Relaxed structures: Sr4As2ClBr

Hydrostatic pressure was applied to Sr4As2ClBr. The atoms and the lattice relaxed at each pressure.

Sr4As2ClBr (P-1), at 1.5 GPa, relaxed in HSE06 (VASP):
{"group": "P-1", "cell": {"a": 8.773, "b": 8.842, "c": 8.844, "alpha": 119.97, "beta": 119.45, "gamma": 90.03}, "sites": [["As", "1a", 0, 0, 0], ["As", "1b", 0, 0, 0.5], ["As", "1c", 0, 0.5, 0], ["As", "1h", 0.5, 0.5, 0.5], ["Br", "1d", 0.5, 0, 0], ["Br", "1f", 0.5, 0, 0.5], ["Cl", "1e", 0.5, 0.5, 0], ["Cl", "1g", 0, 0.5, 0.5], ["Sr", "2i", 0.2237, 0.7458, 0.9944], ["Sr", "2i", 0.2353, 0.7354, 0.4759], ["Sr", "2i", 0.2362, 0.2521, 0.9997], ["Sr", "2i", 0.2365, 0.2416, 0.4783]]}

Sr4As2ClBr (P-1), at 1.5 GPa, relaxed in PBEsol (GPAW):
{"group": "P-1", "cell": {"a": 8.652, "b": 8.721, "c": 8.724, "alpha": 60.21, "beta": 60.61, "gamma": 60.63}, "sites": [["As", "1a", 0, 0, 0], ["As", "1c", 0, 0.5, 0], ["As", "1f", 0.5, 0, 0.5], ["As", "1g", 0, 0.5, 0.5], ["Br", "1d", 0.5, 0, 0], ["Br", "1e", 0.5, 0.5, 0], ["Cl", "1b", 0, 0, 0.5], ["Cl", "1h", 0.5, 0.5, 0.5], ["Sr", "2i", 0.2259, 0.7515, 0.2548], ["Sr", "2i", 0.2366, 0.2578, 0.2633], ["Sr", "2i", 0.238, 0.7619, 0.7565], ["Sr", "2i", 0.2381, 0.2525, 0.7478]]}

Sr4As2ClBr (P-1), at 1.5 GPa, relaxed in r2SCAN (VASP):
{"group": "P-1", "cell": {"a": 8.761, "b": 8.83, "c": 8.833, "alpha": 60.1, "beta": 60.6, "gamma": 60.62}, "sites": [["As", "1a", 0, 0, 0], ["As", "1c", 0, 0.5, 0], ["As", "1f", 0.5, 0, 0.5], ["As", "1g", 0, 0.5, 0.5], ["Br", "1d", 0.5, 0, 0], ["Br", "1e", 0.5, 0.5, 0], ["Cl", "1b", 0, 0, 0.5], ["Cl", "1h", 0.5, 0.5, 0.5], ["Sr", "2i", 0.2246, 0.7514, 0.2545], ["Sr", "2i", 0.2358, 0.2589, 0.2641], ["Sr", "2i", 0.2368, 0.2524, 0.7479], ["Sr", "2i", 0.2371, 0.7628, 0.7576]]}

Sr4As2ClBr (P-1), at 3 GPa, relaxed in HSE06 (VASP):
{"group": "P-1", "cell": {"a": 8.664, "b": 8.736, "c": 8.738, "alpha": 60.14, "beta": 60.57, "gamma": 60.58}, "sites": [["As", "1a", 0, 0, 0], ["As", "1c", 0, 0.5, 0], ["As", "1f", 0.5, 0, 0.5], ["As", "1g", 0, 0.5, 0.5], ["Br", "1d", 0.5, 0, 0], ["Br", "1e", 0.5, 0.5, 0], ["Cl", "1b", 0, 0, 0.5], ["Cl", "1h", 0.5, 0.5, 0.5], ["Sr", "2i", 0.2256, 0.7513, 0.2546], ["Sr", "2i", 0.2362, 0.2583, 0.2637], ["Sr", "2i", 0.2372, 0.2524, 0.7479], ["Sr", "2i", 0.2377, 0.7623, 0.757]]}

Sr4As2ClBr (P-1), at 3 GPa, relaxed in PBEsol (GPAW):
{"group": "P-1", "cell": {"a": 8.548, "b": 8.619, "c": 8.622, "alpha": 60.35, "beta": 60.66, "gamma": 60.66}, "sites": [["As", "1a", 0, 0, 0], ["As", "1c", 0, 0.5, 0], ["As", "1f", 0.5, 0, 0.5], ["As", "1g", 0, 0.5, 0.5], ["Br", "1d", 0.5, 0, 0], ["Br", "1e", 0.5, 0.5, 0], ["Cl", "1b", 0, 0, 0.5], ["Cl", "1h", 0.5, 0.5, 0.5], ["Sr", "2i", 0.2277, 0.7514, 0.2552], ["Sr", "2i", 0.2375, 0.2568, 0.2624], ["Sr", "2i", 0.239, 0.2525, 0.7478], ["Sr", "2i", 0.2391, 0.7608, 0.7552]]}

Sr4As2ClBr (P-1), at 3 GPa, relaxed in r2SCAN (VASP):
{"group": "P-1", "cell": {"a": 8.656, "b": 8.727, "c": 8.729, "alpha": 60.25, "beta": 60.63, "gamma": 60.65}, "sites": [["As", "1a", 0, 0, 0], ["As", "1c", 0, 0.5, 0], ["As", "1f", 0.5, 0, 0.5], ["As", "1g", 0, 0.5, 0.5], ["Br", "1d", 0.5, 0, 0], ["Br", "1e", 0.5, 0.5, 0], ["Cl", "1b", 0, 0, 0.5], ["Cl", "1h", 0.5, 0.5, 0.5], ["Sr", "2i", 0.2264, 0.7514, 0.2549], ["Sr", "2i", 0.2366, 0.2578, 0.2632], ["Sr", "2i", 0.2377, 0.2524, 0.7479], ["Sr", "2i", 0.2382, 0.7617, 0.7564]]}

Sr4As2ClBr (P-1), at 6 GPa, relaxed in HSE06 (VASP):
{"group": "P-1", "cell": {"a": 8.482, "b": 8.561, "c": 8.562, "alpha": 60.42, "beta": 60.67, "gamma": 60.66}, "sites": [["As", "1a", 0, 0, 0], ["As", "1c", 0, 0.5, 0], ["As", "1f", 0.5, 0, 0.5], ["As", "1g", 0, 0.5, 0.5], ["Br", "1d", 0.5, 0, 0], ["Br", "1e", 0.5, 0.5, 0], ["Cl", "1b", 0, 0, 0.5], ["Cl", "1h", 0.5, 0.5, 0.5], ["Sr", "2i", 0.2285, 0.7513, 0.2552], ["Sr", "2i", 0.2377, 0.2566, 0.2622], ["Sr", "2i", 0.2389, 0.2525, 0.7478], ["Sr", "2i", 0.2394, 0.7605, 0.755]]}

Sr4As2ClBr (P-1), at 6 GPa, relaxed in PBEsol (GPAW):
{"group": "P-1", "cell": {"a": 8.369, "b": 8.451, "c": 8.453, "alpha": 60.66, "beta": 60.78, "gamma": 60.77}, "sites": [["As", "1a", 0, 0, 0], ["As", "1c", 0, 0.5, 0], ["As", "1f", 0.5, 0, 0.5], ["As", "1g", 0, 0.5, 0.5], ["Br", "1d", 0.5, 0, 0], ["Br", "1e", 0.5, 0.5, 0], ["Cl", "1b", 0, 0, 0.5], ["Cl", "1h", 0.5, 0.5, 0.5], ["Sr", "2i", 0.2307, 0.7513, 0.2557], ["Sr", "2i", 0.2388, 0.255, 0.261], ["Sr", "2i", 0.2408, 0.7591, 0.7532], ["Sr", "2i", 0.2409, 0.2527, 0.7476]]}

Sr4As2ClBr (P-1), at 6 GPa, relaxed in r2SCAN (VASP):
{"group": "P-1", "cell": {"a": 8.48, "b": 8.558, "c": 8.559, "alpha": 60.5, "beta": 60.72, "gamma": 60.73}, "sites": [["As", "1a", 0, 0, 0], ["As", "1c", 0, 0.5, 0], ["As", "1f", 0.5, 0, 0.5], ["As", "1g", 0, 0.5, 0.5], ["Br", "1d", 0.5, 0, 0], ["Br", "1e", 0.5, 0.5, 0], ["Cl", "1b", 0, 0, 0.5], ["Cl", "1h", 0.5, 0.5, 0.5], ["Sr", "2i", 0.2292, 0.7513, 0.2554], ["Sr", "2i", 0.238, 0.2562, 0.2619], ["Sr", "2i", 0.2395, 0.2525, 0.7478], ["Sr", "2i", 0.2398, 0.7601, 0.7545]]}
